Relaxed point defects in NaBC (P63/mmc)

Each is one defect in a periodic cell, named by the atoms that it adds and removes. Nearby atoms may have rearranged, and its site needn't be the most stable one. Unless it was free, the lattice is the bulk crystal's, which may come from another functional.

One interstitial H atom (B24C24HNa24, charge +1), loosely relaxed in r2SCAN:
73
Lattice="-8.4215 -4.8622 0 0 -9.7244 0 -5.6144 0 8.3118" pbc="T T T"
Na -7.024 -12.164 0.001
Na -4.291 -12.111 0.046
Na -8.4 -9.738 0.004
Na -2.803 -9.716 0.002
Na -5.617 -4.872 0
Na -2.799 -4.981 0.05
Na -1.309 -2.383 0.053
C -4.2 -4.053 2.047
C -1.389 -4.055 2.045
B -2.79 -3.244 2.041
C -2.797 -1.621 2.048
C -9.813 -13.778 2.076
B -8.407 -12.967 2.081
C -8.41 -11.346 2.08
C -5.604 -11.347 2.068
B -9.808 -10.539 2.067
B -7.001 -10.537 2.069
B -4.196 -10.531 2.062
C -7.006 -8.917 2.064
C -4.2 -8.913 2.062
B -8.401 -8.105 2.062
B -5.599 -8.106 2.063
B -2.792 -8.106 2.068
C -8.406 -6.482 2.069
C -5.6 -6.487 2.061
C -2.796 -6.489 2.073
B -9.81 -5.672 2.067
B -7 -5.676 2.068
B -4.197 -5.677 2.063
C -7.008 -4.055 2.081
B -5.603 -3.246 2.07
Na -9.825 -12.158 4.132
Na -7 -12.153 4.128
Na -8.41 -9.698 4.119
Na -5.608 -9.729 4.132
Na -2.823 -9.748 4.115
Na -9.823 -7.3 4.119
Na -6.996 -7.297 4.128
Na -4.198 -7.312 4.129
Na -8.41 -4.883 4.129
Na -5.58 -4.885 4.114
Na -2.789 -4.862 4.12
Na -4.198 -2.451 4.124
C -11.23 -12.986 6.2
B -11.226 -11.352 6.209
B -8.419 -11.283 6.201
C -12.618 -10.555 6.222
C -9.815 -10.53 6.203
C -7.022 -10.533 6.199
B -12.616 -8.935 6.211
B -9.825 -8.91 6.212
B -7.012 -8.906 6.216
B -4.215 -8.936 6.217
C -11.224 -8.114 6.213
C -8.414 -8.101 6.221
C -5.602 -8.117 6.222
B -11.24 -6.499 6.212
B -8.416 -6.495 6.205
B -5.606 -6.503 6.214
C -9.832 -5.686 6.194
C -6.999 -5.682 6.207
B -9.889 -4.102 6.198
B -6.952 -4.095 6.193
C -5.602 -3.265 6.199
B -5.62 -1.634 6.207
C -4.224 -0.835 6.227
C -8.422 -3.253 6.285
H -8.41 -3.261 7.39
Na -14.024 -14.578 8.309
Na -11.225 -9.716 8.305
Na -12.612 -7.306 8.302
Na -9.824 -7.312 8.3
Na -6.997 -7.314 8.308

One interstitial H atom (B24C24HNa24, atomic moments summing to 0.4 μB), loosely relaxed in r2SCAN:
73
Lattice="-8.4215 -4.8622 0 0 -9.7244 0 -5.6144 0 8.3118" pbc="T T T"
Na -4.307 -12.087 0.036
Na -2.782 -4.989 0.031
Na -1.312 -2.399 0.017
C -4.207 -4.06 2.05
B -2.797 -3.246 2.037
C -2.802 -1.623 2.047
C -9.817 -13.781 2.071
B -8.411 -12.973 2.068
C -8.412 -11.352 2.068
C -5.611 -11.35 2.069
B -9.806 -10.541 2.066
B -7.005 -10.538 2.064
B -4.201 -10.535 2.063
C -7.008 -8.918 2.06
C -4.202 -8.919 2.06
B -8.408 -8.112 2.061
B -5.601 -8.109 2.063
B -2.793 -8.104 2.067
C -8.413 -6.489 2.067
C -5.607 -6.49 2.062
C -2.797 -6.49 2.07
B -9.814 -5.677 2.063
B -7.008 -5.68 2.065
B -4.203 -5.68 2.063
C -7.014 -4.06 2.063
C -1.393 -4.058 2.051
B -5.607 -3.252 2.064
Na -9.82 -12.15 4.145
Na -8.405 -9.711 4.13
Na -5.609 -9.733 4.141
Na -9.818 -7.295 4.134
Na -7.004 -7.305 4.139
Na -4.198 -7.306 4.138
Na -8.404 -4.88 4.144
Na -5.592 -4.882 4.134
Na -2.795 -4.858 4.132
Na -6.998 -2.437 4.141
Na -4.196 -2.449 4.133
Na -2.818 -0.02 4.121
C -11.227 -12.983 6.199
B -11.227 -11.346 6.211
B -8.415 -11.288 6.21
C -12.613 -10.542 6.217
C -9.811 -10.53 6.201
C -7.013 -10.538 6.198
B -9.815 -8.911 6.209
B -7.008 -8.918 6.212
B -4.209 -8.929 6.212
C -11.215 -8.11 6.213
C -8.404 -8.104 6.219
C -5.6 -8.113 6.216
B -11.226 -6.491 6.209
B -8.406 -6.493 6.209
B -5.601 -6.498 6.211
C -9.823 -5.68 6.196
C -6.995 -5.684 6.203
B -9.88 -4.095 6.209
B -6.961 -4.088 6.199
B -4.195 -4.054 6.211
C -5.599 -3.256 6.201
B -5.601 -1.631 6.208
C -4.206 -0.825 6.219
C -8.422 -3.25 6.355
H -8.463 -3.269 7.475
Na -12.643 -12.162 8.293
Na -11.229 -9.709 8.29
Na -8.408 -9.727 8.298
Na -5.603 -9.724 8.291
Na -12.606 -7.3 8.287
Na -9.818 -7.308 8.289
Na -6.999 -7.32 8.292
Na -11.226 -4.873 8.302
Na -5.601 -4.866 8.289

One interstitial H atom (B60C60HNa60, charge -1), relaxed in r2SCAN:
181
Lattice="-2.8072 9.7244 8.3118 9.8251 2.4311 8.3118 -2.8072 9.7244 -8.3118" pbc="T T T"
B -1.403 8.92 -6.262
C -1.403 10.534 -6.294
B -2.804 11.346 -6.26
Na 0.08 9.68 -4.179
Na -1.403 12.264 -4.189
Na -1.397 7.316 -4.14
H -1.413 10.547 -3.505
B -1.403 10.541 -2.26
B -1.397 5.663 -2.075
C 0.002 6.47 -2.073
B -0.012 8.094 -2.056
C 1.41 8.916 -2.085
B 1.411 10.557 -2.054
C 2.824 11.357 -2.071
B -2.825 12.964 -2.055
B 0.024 12.963 -2.055
C -1.402 13.786 -2.087
B -4.216 15.402 -2.079
C -1.402 8.865 -2.011
C -2.855 11.377 -2.008
C 0.049 11.377 -2.011
Na -0.028 9.745 -0.051
Na 0.008 4.856 -0.006
Na 2.803 4.868 -0.007
Na -1.398 7.279 0.011
Na 1.391 7.305 -0.006
Na 4.195 7.304 -0.007
Na -2.782 9.744 -0.043
Na 2.792 9.733 -0.005
Na 5.61 9.729 -0.006
Na -1.406 12.127 -0.043
Na 1.419 12.17 0.018
Na 4.222 12.154 -0.005
Na -2.798 14.579 -0.005
Na 0.005 14.577 -0.01
Na -4.201 17.013 -0.007
B 2.801 1.619 2.051
C 0.002 3.244 2.064
C 2.809 3.241 2.062
B 1.403 4.058 2.064
B 4.208 4.053 2.074
C -1.4 5.674 2.08
C 1.405 5.675 2.071
C 4.212 5.673 2.077
B 0 6.489 2.078
B 2.805 6.487 2.074
B 5.612 6.486 2.078
C 0.002 8.107 2.08
C 2.809 8.104 2.075
C 5.616 8.104 2.077
B -1.405 8.919 2.077
B 1.401 8.918 2.075
B 4.208 8.917 2.074
B 7.017 8.918 2.075
C -1.403 10.536 2.082
C 1.404 10.535 2.081
C 4.21 10.534 2.071
C 7.019 10.535 2.063
B -2.808 11.347 2.077
B -0.002 11.347 2.077
B 2.805 11.347 2.079
B 5.61 11.345 2.064
C -2.804 12.966 2.08
C 0.001 12.967 2.08
C 2.81 12.966 2.081
C 5.616 12.965 2.064
B -1.404 13.778 2.076
B 1.403 13.779 2.081
B 4.212 13.778 2.076
C -4.209 15.398 2.076
C -1.4 15.398 2.075
C 1.408 15.396 2.079
C 4.214 15.397 2.077
B -2.807 16.21 2.074
B 0.001 16.209 2.074
B 2.807 16.211 2.079
C -2.803 17.827 2.065
C 0.004 17.828 2.069
B -1.401 18.64 2.064
Na 6.93 12.108 4.125
Na 4.196 2.42 4.172
Na -0.011 4.875 4.162
Na 2.825 4.866 4.163
Na 5.625 4.857 4.157
Na -1.406 7.3 4.154
Na 1.416 7.286 4.156
Na 4.224 7.288 4.156
Na 7.03 7.289 4.157
Na -2.804 9.725 4.153
Na 0.013 9.718 4.154
Na 2.821 9.718 4.156
Na 5.623 9.711 4.162
Na -1.398 12.153 4.153
Na 1.403 12.153 4.155
Na 4.197 12.162 4.162
Na -2.815 14.591 4.155
Na 0.002 14.583 4.154
Na 2.811 14.59 4.159
Na 5.633 14.578 4.165
Na -1.399 17.007 4.162
Na 1.394 17.025 4.157
Na 4.21 17.017 4.158
Na 0.013 19.455 4.163
B 5.628 3.247 6.238
C 4.228 4.064 6.243
C 7.03 4.055 6.231
B 1.409 5.665 6.227
B 4.226 5.675 6.234
B 7.029 5.669 6.231
C -0.001 6.486 6.23
C 2.817 6.485 6.231
C 5.624 6.484 6.23
C 8.427 6.476 6.231
B 0.008 8.1 6.227
B 2.817 8.101 6.23
B 5.624 8.099 6.234
C -1.399 8.916 6.225
C 1.409 8.914 6.227
C 4.217 8.911 6.231
C 7.022 8.901 6.242
B -1.396 10.533 6.224
B 1.412 10.534 6.227
B 4.224 10.54 6.227
C -2.801 11.345 6.225
C 0.004 11.346 6.225
C 2.807 11.349 6.23
C 5.61 11.345 6.224
B -2.802 12.961 6.227
B 0.003 12.964 6.227
B 2.805 12.971 6.234
C -1.403 13.771 6.227
C 1.398 13.78 6.23
C 4.196 13.787 6.242
B -1.403 15.389 6.231
B 1.396 15.402 6.231
B 4.199 15.407 6.238
C -0.005 16.208 6.231
C 2.797 16.215 6.232
C 5.6 16.221 6.242
B -0.009 17.836 6.229
B 2.801 17.835 6.231
C 1.404 18.648 6.231
C 4.206 18.647 6.23
B 1.413 20.267 6.232
B 7.037 10.524 6.255
B 5.611 12.989 6.256
Na 5.628 4.861 8.311
Na 8.433 4.857 8.305
Na 1.416 7.286 8.303
Na 4.225 7.288 8.308
Na 7.029 7.287 8.31
Na -2.8 9.722 8.293
Na 0.012 9.72 8.296
Na 2.821 9.72 8.302
Na 5.628 9.733 8.299
Na -1.394 12.161 8.292
Na 1.414 12.151 8.305
Na 4.223 12.155 8.306
Na 2.794 14.593 8.31
Na 5.593 14.601 8.323
Na 4.199 17.028 8.31
B 8.421 6.485 10.388
C 5.618 8.105 10.389
B 4.211 8.916 10.385
B 7.018 8.918 10.391
C 1.407 10.535 10.377
C 4.214 10.535 10.386
C 7.02 10.536 10.39
B 2.806 11.346 10.385
B 5.615 11.349 10.387
C 2.808 12.966 10.388
C 5.616 12.967 10.391
B 4.208 13.778 10.39
C 4.212 15.398 10.392
B 5.614 16.21 10.39
Na 5.617 9.728 12.466
Na 4.203 12.163 12.466
Na 5.626 14.581 12.465
B 7.024 10.538 14.54
C 5.622 11.351 14.54
B 5.624 12.968 14.539
